Relaxed structures from a DFT study of chd adsorbed on Ir(111)

They can include metastable forms and reference structures, such as a clean host or a free molecule. Learned potentials proposed many of the starting structures, and made any amorphous part.

A slab (C6H8Ir96), relaxed in rev-vdW-DF2 with the first 64 atoms held:
110
Lattice="10.9144 0 0 -5.4572 9.4522 0 0 0 27.5" pbc="T T F"
Ir 1.364 0.788 6
Ir 4.093 0.788 6
Ir 6.822 0.788 6
Ir 9.55 0.788 6
Ir 0 3.151 6
Ir 2.729 3.151 6
Ir 5.457 3.151 6
Ir 8.186 3.151 6
Ir -1.364 5.514 6
Ir 1.364 5.514 6
Ir 4.093 5.514 6
Ir 6.822 5.514 6
Ir -2.729 7.877 6
Ir 0 7.877 6
Ir 2.729 7.877 6
Ir 5.457 7.877 6
Ir 0 0 8.228
Ir 2.729 0 8.228
Ir 5.457 0 8.228
Ir 8.186 0 8.228
Ir -1.364 2.363 8.228
Ir 1.364 2.363 8.228
Ir 4.093 2.363 8.228
Ir 6.822 2.363 8.228
Ir -2.729 4.726 8.228
Ir 0 4.726 8.228
Ir 2.729 4.726 8.228
Ir 5.457 4.726 8.228
Ir -4.093 7.089 8.228
Ir -1.364 7.089 8.228
Ir 1.364 7.089 8.228
Ir 4.093 7.089 8.228
Ir 0 1.575 10.456
Ir 2.729 1.575 10.456
Ir 5.457 1.575 10.456
Ir 8.186 1.575 10.456
Ir -1.364 3.938 10.456
Ir 1.364 3.938 10.456
Ir 4.093 3.938 10.456
Ir 6.822 3.938 10.456
Ir -2.729 6.301 10.456
Ir 0 6.301 10.456
Ir 2.729 6.301 10.456
Ir 5.457 6.301 10.456
Ir -4.093 8.665 10.456
Ir -1.364 8.665 10.456
Ir 1.364 8.665 10.456
Ir 4.093 8.665 10.456
Ir 1.364 0.788 12.684
Ir 4.093 0.788 12.684
Ir 6.822 0.788 12.684
Ir 9.55 0.788 12.684
Ir 0 3.151 12.684
Ir 2.729 3.151 12.684
Ir 5.457 3.151 12.684
Ir 8.186 3.151 12.684
Ir -1.364 5.514 12.684
Ir 1.364 5.514 12.684
Ir 4.093 5.514 12.684
Ir 6.822 5.514 12.684
Ir -2.729 7.877 12.684
Ir 0 7.877 12.684
Ir 2.729 7.877 12.684
Ir 5.457 7.877 12.684
Ir 0.008 0 14.904
Ir 8.196 0.013 14.9
Ir -1.366 2.38 14.907
Ir 1.363 2.363 14.896
Ir 4.103 2.362 14.888
Ir 6.831 2.376 14.912
Ir -0.016 4.715 14.907
Ir 2.733 4.723 14.902
Ir 5.486 4.715 14.926
Ir 8.184 4.723 14.939
Ir -4.077 7.071 14.911
Ir -1.371 7.073 14.907
Ir 1.363 7.082 14.889
Ir 4.113 7.081 14.908
Ir -2.725 9.444 14.892
Ir 0.005 9.447 14.895
Ir 5.448 1.546 17.069
Ir 8.199 1.533 17.064
Ir 0.02 1.565 17.082
Ir 2.738 1.565 17.076
Ir 1.379 3.928 17.08
Ir 4.066 3.918 17.068
Ir 0.053 6.313 17.055
Ir 2.742 6.299 17.079
Ir 5.455 6.312 17.078
Ir -4.078 8.67 17.077
Ir -1.35 8.675 17.077
Ir 1.382 8.655 17.076
Ir 4.104 8.663 17.081
Ir -1.334 3.952 17.173
Ir -2.687 6.327 17.177
Ir 6.783 3.906 17.259
C -1.931 4.399 19.192
C -2.232 5.876 19.224
H 5.615 6.104 19.225
C 7.778 3.558 19.267
C 6.462 4.102 19.412
H 7.928 2.491 19.481
H -1.321 6.443 19.473
H 5.681 3.387 19.689
H -1.089 4.055 19.813
C 6.259 5.506 19.936
C -3.35 6.252 20.192
H -3.517 7.34 20.18
H 5.645 5.462 20.853
H -2.994 5.993 21.21

A slab (C6H8Ir96), relaxed in rev-vdW-DF2 with the first 64 atoms held:
110
Lattice="10.9144 0 0 -5.4572 9.4522 0 0 0 27.5" pbc="T T F"
Ir 1.364 0.788 6
Ir 4.093 0.788 6
Ir 6.822 0.788 6
Ir 9.55 0.788 6
Ir 0 3.151 6
Ir 2.729 3.151 6
Ir 5.457 3.151 6
Ir 8.186 3.151 6
Ir -1.364 5.514 6
Ir 1.364 5.514 6
Ir 4.093 5.514 6
Ir 6.822 5.514 6
Ir -2.729 7.877 6
Ir 0 7.877 6
Ir 2.729 7.877 6
Ir 5.457 7.877 6
Ir 0 0 8.228
Ir 2.729 0 8.228
Ir 5.457 0 8.228
Ir 8.186 0 8.228
Ir -1.364 2.363 8.228
Ir 1.364 2.363 8.228
Ir 4.093 2.363 8.228
Ir 6.822 2.363 8.228
Ir -2.729 4.726 8.228
Ir 0 4.726 8.228
Ir 2.729 4.726 8.228
Ir 5.457 4.726 8.228
Ir -4.093 7.089 8.228
Ir -1.364 7.089 8.228
Ir 1.364 7.089 8.228
Ir 4.093 7.089 8.228
Ir 0 1.575 10.456
Ir 2.729 1.575 10.456
Ir 5.457 1.575 10.456
Ir 8.186 1.575 10.456
Ir -1.364 3.938 10.456
Ir 1.364 3.938 10.456
Ir 4.093 3.938 10.456
Ir 6.822 3.938 10.456
Ir -2.729 6.301 10.456
Ir 0 6.301 10.456
Ir 2.729 6.301 10.456
Ir 5.457 6.301 10.456
Ir -4.093 8.665 10.456
Ir -1.364 8.665 10.456
Ir 1.364 8.665 10.456
Ir 4.093 8.665 10.456
Ir 1.364 0.788 12.684
Ir 4.093 0.788 12.684
Ir 6.822 0.788 12.684
Ir 9.55 0.788 12.684
Ir 0 3.151 12.684
Ir 2.729 3.151 12.684
Ir 5.457 3.151 12.684
Ir 8.186 3.151 12.684
Ir -1.364 5.514 12.684
Ir 1.364 5.514 12.684
Ir 4.093 5.514 12.684
Ir 6.822 5.514 12.684
Ir -2.729 7.877 12.684
Ir 0 7.877 12.684
Ir 2.729 7.877 12.684
Ir 5.457 7.877 12.684
Ir 6.837 2.343 14.911
Ir 9.541 2.346 14.915
Ir 1.355 2.352 14.895
Ir 4.101 2.352 14.899
Ir 0.002 4.723 14.898
Ir 2.728 4.734 14.894
Ir 5.458 4.722 14.898
Ir 8.189 4.717 14.894
Ir -1.352 7.09 14.896
Ir 1.374 7.112 14.921
Ir 4.091 7.106 14.909
Ir 6.82 7.088 14.894
Ir -2.727 9.448 14.902
Ir 0.025 9.442 14.918
Ir 5.445 9.441 14.911
Ir 2.736 9.45 14.937
Ir 0.021 1.573 17.07
Ir 2.724 1.57 17.08
Ir 5.418 1.586 17.054
Ir -1.354 3.945 17.078
Ir 1.369 3.922 17.079
Ir 4.096 3.928 17.075
Ir 6.824 3.952 17.071
Ir 2.731 6.247 17.052
Ir -2.718 6.292 17.078
Ir -0.007 6.287 17.08
Ir 5.479 6.277 17.072
Ir -1.371 8.647 17.079
Ir -4.072 8.652 17.077
Ir 8.19 1.597 17.174
Ir 4.128 8.639 17.181
Ir 1.38 8.659 17.273
C 6.985 0.123 19.31
C 7.786 1.382 19.265
C 2.233 8.335 19.306
C 3.725 8.383 19.265
H 7.164 2.251 19.519
H 4.154 7.402 19.516
H 5.972 0.16 19.723
H 1.748 7.447 19.724
H -0.066 0.139 19.921
H -1.209 2.179 19.852
C 9.037 1.356 20.148
C 9.784 0.009 20.169
H 8.702 1.596 21.176
H 4.303 9.056 21.198

A slab (C6H8Ir96), relaxed in rev-vdW-DF2 with the first 64 atoms held:
110
Lattice="10.9144 0 0 -5.4572 9.4522 0 0 0 27.5" pbc="T T F"
Ir 1.364 0.788 6
Ir 4.093 0.788 6
Ir 6.822 0.788 6
Ir 9.55 0.788 6
Ir 0 3.151 6
Ir 2.729 3.151 6
Ir 5.457 3.151 6
Ir 8.186 3.151 6
Ir -1.364 5.514 6
Ir 1.364 5.514 6
Ir 4.093 5.514 6
Ir 6.822 5.514 6
Ir -2.729 7.877 6
Ir 0 7.877 6
Ir 2.729 7.877 6
Ir 5.457 7.877 6
Ir 0 0 8.228
Ir 2.729 0 8.228
Ir 5.457 0 8.228
Ir 8.186 0 8.228
Ir -1.364 2.363 8.228
Ir 1.364 2.363 8.228
Ir 4.093 2.363 8.228
Ir 6.822 2.363 8.228
Ir -2.729 4.726 8.228
Ir 0 4.726 8.228
Ir 2.729 4.726 8.228
Ir 5.457 4.726 8.228
Ir -4.093 7.089 8.228
Ir -1.364 7.089 8.228
Ir 1.364 7.089 8.228
Ir 4.093 7.089 8.228
Ir 0 1.575 10.456
Ir 2.729 1.575 10.456
Ir 5.457 1.575 10.456
Ir 8.186 1.575 10.456
Ir -1.364 3.938 10.456
Ir 1.364 3.938 10.456
Ir 4.093 3.938 10.456
Ir 6.822 3.938 10.456
Ir -2.729 6.301 10.456
Ir 0 6.301 10.456
Ir 2.729 6.301 10.456
Ir 5.457 6.301 10.456
Ir -4.093 8.665 10.456
Ir -1.364 8.665 10.456
Ir 1.364 8.665 10.456
Ir 4.093 8.665 10.456
Ir 1.364 0.788 12.684
Ir 4.093 0.788 12.684
Ir 6.822 0.788 12.684
Ir 9.55 0.788 12.684
Ir 0 3.151 12.684
Ir 2.729 3.151 12.684
Ir 5.457 3.151 12.684
Ir 8.186 3.151 12.684
Ir -1.364 5.514 12.684
Ir 1.364 5.514 12.684
Ir 4.093 5.514 12.684
Ir 6.822 5.514 12.684
Ir -2.729 7.877 12.684
Ir 0 7.877 12.684
Ir 2.729 7.877 12.684
Ir 5.457 7.877 12.684
Ir -1.358 2.374 14.908
Ir 1.363 2.37 14.903
Ir 4.098 2.361 14.894
Ir 6.833 2.362 14.893
Ir -2.71 4.726 14.912
Ir -0.011 4.741 14.945
Ir 2.722 4.727 14.898
Ir 5.465 4.726 14.893
Ir -4.074 7.077 14.913
Ir -1.366 7.073 14.913
Ir 1.348 7.074 14.925
Ir 4.099 7.088 14.897
Ir -5.449 9.449 14.897
Ir -2.721 9.441 14.9
Ir 0.007 9.438 14.894
Ir 2.739 9.449 14.892
Ir 0.019 1.553 17.078
Ir 2.746 1.561 17.078
Ir 5.474 1.567 17.078
Ir 8.197 1.557 17.074
Ir 1.397 3.905 17.082
Ir 4.105 3.928 17.078
Ir 6.793 3.918 17.059
Ir 2.784 6.3 17.067
Ir 5.472 6.291 17.077
Ir -4.082 8.662 17.078
Ir -1.355 8.696 17.064
Ir 1.392 8.684 17.069
Ir 4.11 8.66 17.078
Ir -1.381 3.903 17.169
Ir -2.717 6.276 17.173
Ir 0.073 6.322 17.264
H 1.279 4.09 19.189
C -1.791 4.333 19.23
C -2.083 5.809 19.194
C -0.877 6.646 19.277
C 0.439 6.098 19.411
H 8.214 3.769 19.484
H -1.023 7.71 19.5
H 1.224 6.808 19.689
H -2.935 6.16 19.799
C 0.644 4.688 19.913
H -0.5 2.859 20.158
C -0.662 3.948 20.18
H 1.275 4.717 20.819
H -1 4.201 21.205
